Relaxed structures: Cu(111) on Hf-ended SrHfO3(101) (orthorhombic perovskite structure)

The metal film is strained to fit the substrate, and the learned potential PET-MAD placed it. DFT then relaxed the substrate's upper half and the film's two nearest planes, with the rest of the film rigid.

The substrate's slab alone (12 Hf, 36 O and 12 Sr atoms), relaxed in r2SCAN+rVV10:
60
Lattice="0 -8.1393 0 8.1563 0 0 0 0 29.8542" pbc="T T F"
O 6.045 -7.808 5.519
O 6.045 -4.402 5.519
O 2.281 -3.724 5.5
O 2.281 -0.348 5.5
Sr 0.369 -2.035 5.574
Sr 4.061 -2.036 5.59
Sr 4.154 -6.105 5.717
Sr 7.92 -6.105 5.688
O 1.788 -6.105 7.154
O 0.062 -3.698 7.348
O 0.062 -0.373 7.348
O 5.749 -2.035 7.35
Hf 2.1 -8.119 7.498
Hf 2.1 -4.091 7.498
Hf 6.171 -4.058 7.513
Hf 6.171 -0.013 7.513
O 4.136 -7.763 7.739
O 4.136 -4.447 7.739
O 6.572 -6.105 7.79
O 2.399 -2.035 7.832
Sr 0.141 -2.035 9.475
Sr 4.247 -2.035 9.549
O 1.866 -7.838 9.585
O 1.866 -4.372 9.585
O 6.409 -3.755 9.592
O 6.409 -0.316 9.592
Sr 4.013 -6.105 9.701
Sr 8.139 -6.105 9.743
O 5.948 -6.105 11.272
O 4.131 -3.78 11.387
O 1.762 -2.035 11.378
O 4.131 -0.29 11.386
Hf 2.083 -4.065 11.612
Hf 6.181 -4.065 11.605
Hf 2.083 -0.005 11.612
Hf 6.181 -0.005 11.605
O 0.053 -7.83 11.87
O 2.433 -6.105 11.889
O 0.053 -4.38 11.87
O 6.391 -2.035 12.005
O 5.902 -7.845 13.66
O 5.903 -4.366 13.66
O 2.315 -3.746 13.675
Sr 4.249 -2.036 13.657
O 2.316 -0.325 13.675
Sr 0.105 -2.035 13.759
Sr 0.009 -6.105 13.853
Sr 4.046 -6.105 13.878
O 0.046 -4.009 15.398
O 6.128 -2.035 15.398
O 0.046 -0.062 15.397
O 2.01 -6.105 15.45
Hf 6.138 -8.105 15.586
Hf 6.137 -4.104 15.586
Hf 2.108 -4.012 15.61
Hf 2.109 -0.059 15.61
O 4.122 -8.051 15.823
O 4.122 -4.159 15.822
O 6.323 -6.106 15.883
O 2.061 -2.036 16.019

The substrate's slab alone (12 Hf, 36 O and 12 Sr atoms), relaxed in r2SCAN+rVV10:
60
Lattice="0 -8.1393 0 8.1563 0 0 0 0 29.8542" pbc="T T F"
O 6.045 -7.808 5.519
O 6.045 -4.402 5.519
O 2.281 -3.724 5.5
O 2.281 -0.348 5.5
Sr 0.369 -2.035 5.574
Sr 4.061 -2.036 5.59
Sr 4.154 -6.105 5.717
Sr 7.92 -6.105 5.688
O 1.788 -6.105 7.154
O 0.062 -3.698 7.348
O 0.062 -0.373 7.348
O 5.749 -2.035 7.35
Hf 2.1 -8.119 7.498
Hf 2.1 -4.091 7.498
Hf 6.171 -4.058 7.513
Hf 6.171 -0.013 7.513
O 4.136 -7.763 7.739
O 4.136 -4.447 7.739
O 6.572 -6.105 7.79
O 2.399 -2.035 7.832
Sr 0.141 -2.035 9.475
Sr 4.247 -2.035 9.549
O 1.866 -7.838 9.585
O 1.866 -4.372 9.585
O 6.409 -3.755 9.592
O 6.409 -0.316 9.592
Sr 4.013 -6.105 9.701
Sr 8.139 -6.105 9.743
O 5.948 -6.104 11.267
O 4.13 -3.784 11.392
O 1.767 -2.034 11.365
O 4.131 -0.284 11.391
Hf 2.083 -4.062 11.611
Hf 6.18 -4.064 11.605
Hf 2.083 -0.006 11.611
Hf 6.18 -0.004 11.605
O 0.053 -7.83 11.862
O 2.426 -6.104 11.901
O 0.053 -4.377 11.862
O 6.386 -2.034 12.01
O 5.926 -7.823 13.66
O 5.925 -4.379 13.66
O 2.293 -3.724 13.673
Sr 4.248 -2.034 13.676
O 2.293 -0.345 13.673
Sr 0.015 -6.103 13.838
Sr 0.102 -2.034 13.752
Sr 4.054 -6.103 13.876
O 2.031 -6.103 15.45
O 0.045 -4.026 15.396
O 6.149 -2.033 15.4
O 0.045 -0.04 15.395
Hf 6.145 -8.102 15.587
Hf 6.145 -4.102 15.588
Hf 2.103 -4.004 15.608
Hf 2.103 -0.063 15.608
O 4.123 -8.089 15.781
O 4.123 -4.116 15.782
O 6.286 -6.102 15.916
O 2.034 -2.033 16.039

The strained film alone (48 Cu atoms), relaxed in r2SCAN+rVV10:
48
Lattice="0 -8.1393 0 8.1563 0 0 0 0 29.8542" pbc="T T F"
Cu 0.267 -7.296 18.172
Cu 4.346 -7.296 18.172
Cu 2.307 -5.939 18.172
Cu 6.385 -5.939 18.172
Cu 0.267 -4.583 18.172
Cu 4.346 -4.583 18.172
Cu 2.307 -3.226 18.172
Cu 6.385 -3.226 18.172
Cu 0.267 -1.87 18.172
Cu 4.346 -1.87 18.172
Cu 2.307 -0.513 18.172
Cu 6.385 -0.513 18.172
Cu 1.876 -7.296 20.193
Cu 5.954 -7.296 20.193
Cu 3.915 -5.939 20.193
Cu 7.994 -5.939 20.193
Cu 1.876 -4.583 20.193
Cu 5.954 -4.583 20.193
Cu 3.915 -3.226 20.193
Cu 7.994 -3.226 20.193
Cu 1.876 -1.87 20.193
Cu 5.954 -1.87 20.193
Cu 3.915 -0.513 20.193
Cu 7.994 -0.513 20.193
Cu 3.472 -7.295 22.223
Cu 7.55 -7.295 22.223
Cu 1.433 -5.939 22.223
Cu 5.511 -5.939 22.223
Cu 3.472 -4.582 22.223
Cu 7.55 -4.582 22.223
Cu 1.433 -3.226 22.223
Cu 5.511 -3.226 22.223
Cu 3.472 -1.869 22.223
Cu 7.55 -1.869 22.223
Cu 1.433 -0.513 22.223
Cu 5.511 -0.513 22.223
Cu 0.753 -7.295 24.279
Cu 4.831 -7.295 24.279
Cu 2.792 -5.939 24.279
Cu 6.87 -5.939 24.279
Cu 0.753 -4.582 24.279
Cu 4.831 -4.582 24.279
Cu 2.792 -3.226 24.279
Cu 6.87 -3.226 24.279
Cu 0.753 -1.869 24.279
Cu 4.831 -1.869 24.279
Cu 2.792 -0.513 24.279
Cu 6.87 -0.513 24.279
